Relaxed structures: P42/mnm GeO2(100) on Cmce LaOS(201)

4 cells of GeO2(100) on 1 of LaOS(201), with [001] along [010]; the film is strained by +3.1% and +0.7% in the plane and −1.9% along its normal. The learned potential PET-MAD placed the film on the substrate, for up to three pairs of terminations. DFT then relaxed up to 6 Å on each side of the interface, with the rest of the substrate held and the rest of the film rigid, and the same atoms of each slab alone.

The interface (32 Ge, 18 La, 82 O and 18 S atoms), relaxed in r2SCAN+rVV10:
150
Lattice="5.9275 0 0 -2.9637 8.8638 0 0 0 51.2" pbc="T T F"
S 4.667 0.843 6.821
O 1.775 4.88 6.917
La 0.291 3.347 7.318
S 0.141 0.544 8.345
La 2.875 5.381 8.703
O 4.566 3.624 8.94
O 1.632 3.463 9.205
La 3.195 1.593 9.37
S 0.786 7.49 9.582
S -0.757 6.521 10.655
La 0.094 3.405 10.982
O 1.579 1.47 11.212
O 4.525 1.611 11.301
La 2.972 8.54 11.568
S 2.227 5.52 11.784
S 3.703 4.492 12.894
La 2.964 1.43 13.128
O -1.514 8.43 13.444
O 1.45 8.43 13.444
La 0 6.566 13.761
S 0.739 3.503 13.995
S -0.739 2.513 15.097
La 2.964 8.315 15.332
O -1.45 6.451 15.648
O 1.514 6.451 15.648
La 2.964 4.587 15.964
S 2.224 1.524 16.198
S 3.703 0.535 17.3
La 0 6.336 17.535
O 1.45 4.472 17.851
O 4.413 4.472 17.851
La 0 2.608 18.167
S -2.224 8.409 18.401
S 2.224 7.42 19.504
La 2.964 4.357 19.738
O 1.514 2.494 20.054
O 4.478 2.494 20.054
La 2.964 0.629 20.37
S -0.739 6.431 20.605
S 0.677 5.376 21.744
La 0.019 2.36 21.946
O 1.417 0.446 22.2
O 4.359 0.534 22.355
La 2.857 7.468 22.518
S 3.829 4.447 22.791
S 2.195 3.534 23.723
La 2.796 0.367 24.148
O -1.626 7.335 24.356
O 1.309 7.24 24.458
La -0.147 5.469 24.865
S 0.204 1.848 25.304
La 2.858 7.298 26.231
S 1.999 2.196 26.342
O -0.903 6.629 26.808
O 3.278 4.837 27.295
O 3.785 0.123 27.424
O 0.518 4.632 27.354
O 0.525 0.031 27.67
Ge 2.139 0.796 28.198
Ge -0.995 5.461 28.197
Ge 1.908 5.134 28.418
Ge 5.031 0.851 28.526
O 3.526 1.848 29.116
O 0.491 1.881 29.138
O 0.582 6.259 29.149
O 3.444 6.307 29.14
O -0.998 4.05 29.603
O -0.876 8.432 29.648
O 1.996 3.936 29.696
O 2.025 8.435 29.789
Ge 0.483 3.119 30.499
Ge 3.501 3.123 30.501
Ge -2.402 7.543 30.514
Ge 0.55 7.536 30.53
O 2.006 2.259 31.352
O 4.96 2.274 31.358
O -0.937 6.694 31.358
O 2.025 6.683 31.385
O 3.495 0.049 31.828
O 0.546 0.051 31.812
O 0.518 4.486 31.796
O 3.493 4.485 31.806
Ge 2.012 0.894 32.667
Ge 4.976 0.894 32.667
Ge -0.952 5.326 32.667
Ge 2.012 5.326 32.667
O 0.53 1.72 33.541
O 3.494 1.72 33.541
O 0.53 6.152 33.541
O 3.494 6.152 33.541
O -0.951 3.935 33.949
O 2.013 3.935 33.949
O -0.951 8.367 33.949
O 2.013 8.367 33.949
Ge 0.531 3.111 34.824
Ge 3.495 3.111 34.824
Ge -2.433 7.543 34.824
Ge 0.531 7.543 34.824
O 2.013 2.285 35.698
O 4.976 2.285 35.698
O -0.951 6.717 35.698
O 2.013 6.717 35.698
O 0.53 0.069 36.107
O 3.494 0.069 36.107
O 0.53 4.5 36.107
O 3.494 4.5 36.107
Ge 2.012 0.894 36.98
Ge 4.976 0.894 36.98
Ge -0.952 5.326 36.98
Ge 2.012 5.326 36.98
O 0.53 1.72 37.855
O 3.494 1.72 37.855
O 0.53 6.152 37.855
O 3.494 6.152 37.855
O -0.951 3.935 38.263
O 2.013 3.935 38.263
O -0.951 8.367 38.263
O 2.013 8.367 38.263
Ge 0.531 3.111 39.138
Ge 3.495 3.111 39.138
Ge -2.433 7.543 39.138
Ge 0.531 7.543 39.138
O 2.012 2.273 39.999
O 4.976 2.273 39.999
O -0.951 6.705 39.999
O 2.012 6.705 39.999
O 0.531 0.055 40.437
O 3.495 0.055 40.437
O 0.531 4.487 40.437
O 3.495 4.487 40.437
Ge 2.012 0.895 41.292
Ge 4.976 0.895 41.292
Ge -0.952 5.327 41.292
Ge 2.012 5.327 41.292
O 0.529 1.787 42.124
O 3.493 1.787 42.124
O 0.529 6.219 42.124
O 3.493 6.219 42.124
O -0.951 4.094 42.672
O 2.013 4.094 42.672
O -0.951 8.526 42.672
O 2.013 8.526 42.672
Ge 0.523 3.021 43.465
Ge 3.487 3.021 43.465
Ge -2.44 7.453 43.465
Ge 0.523 7.453 43.465
O 2.004 2.521 44.427
O 4.968 2.521 44.427
O -0.959 6.953 44.427
O 2.004 6.953 44.427

The strained slab of P42/mnm GeO2(100) alone (32 Ge and 64 O atoms), relaxed in r2SCAN+rVV10:
96
Lattice="5.9275 0 0 -2.9637 8.8638 0 0 0 30.24" pbc="T T F"
O 0.49 0.301 6.595
O 3.454 0.3 6.596
O 0.489 4.732 6.597
O 3.452 4.732 6.595
Ge 1.973 0.8 7.558
Ge 4.936 0.801 7.557
Ge -0.993 5.231 7.558
Ge 1.971 5.231 7.558
O 0.495 1.875 8.348
O 3.458 1.874 8.348
O 0.493 6.306 8.348
O 3.457 6.305 8.349
O -0.99 3.997 8.899
O 1.976 3.997 8.898
O -0.989 8.43 8.899
O 1.976 8.431 8.898
Ge 0.494 3.105 9.73
Ge 3.457 3.104 9.73
Ge -2.47 7.536 9.73
Ge 0.494 7.537 9.729
O 1.976 2.264 10.584
O 4.94 2.264 10.584
O -0.987 6.695 10.582
O 1.975 6.694 10.583
O 0.494 0.05 11.023
O 3.457 0.052 11.021
O 0.494 4.482 11.024
O 3.457 4.482 11.021
Ge 1.976 0.887 11.884
Ge 4.939 0.887 11.884
Ge -0.988 5.319 11.884
Ge 1.976 5.319 11.884
O 0.494 1.713 12.759
O 3.458 1.713 12.759
O 0.494 6.145 12.759
O 3.458 6.145 12.759
O -0.988 3.929 13.167
O 1.976 3.929 13.167
O -0.988 8.361 13.167
O 1.976 8.361 13.167
Ge 0.494 3.104 14.042
Ge 3.458 3.104 14.042
Ge -2.469 7.536 14.042
Ge 0.494 7.536 14.042
O 1.976 2.278 14.916
O 4.94 2.278 14.916
O -0.988 6.71 14.916
O 1.976 6.71 14.916
O 0.494 0.062 15.325
O 3.458 0.062 15.325
O 0.494 4.494 15.325
O 3.458 4.494 15.325
Ge 1.976 0.887 16.198
Ge 4.939 0.887 16.198
Ge -0.988 5.319 16.198
Ge 1.976 5.319 16.198
O 0.494 1.713 17.073
O 3.458 1.713 17.073
O 0.494 6.145 17.073
O 3.458 6.145 17.073
O -0.988 3.929 17.481
O 1.976 3.929 17.481
O -0.988 8.361 17.481
O 1.976 8.361 17.481
Ge 0.494 3.104 18.356
Ge 3.458 3.104 18.356
Ge -2.469 7.536 18.356
Ge 0.494 7.536 18.356
O 1.976 2.266 19.217
O 4.94 2.266 19.217
O -0.988 6.698 19.217
O 1.976 6.698 19.217
O 0.494 0.049 19.655
O 3.458 0.049 19.655
O 0.494 4.48 19.655
O 3.458 4.48 19.655
Ge 1.975 0.888 20.51
Ge 4.939 0.888 20.51
Ge -0.988 5.32 20.51
Ge 1.975 5.32 20.51
O 0.492 1.78 21.341
O 3.456 1.78 21.341
O 0.492 6.212 21.341
O 3.456 6.212 21.341
O -0.988 4.088 21.889
O 1.976 4.088 21.889
O -0.988 8.519 21.889
O 1.976 8.519 21.889
Ge 0.487 3.014 22.683
Ge 3.451 3.014 22.683
Ge -2.477 7.446 22.683
Ge 0.487 7.446 22.683
O 1.968 2.514 23.645
O 4.931 2.514 23.645
O -0.996 6.946 23.645
O 1.968 6.946 23.645
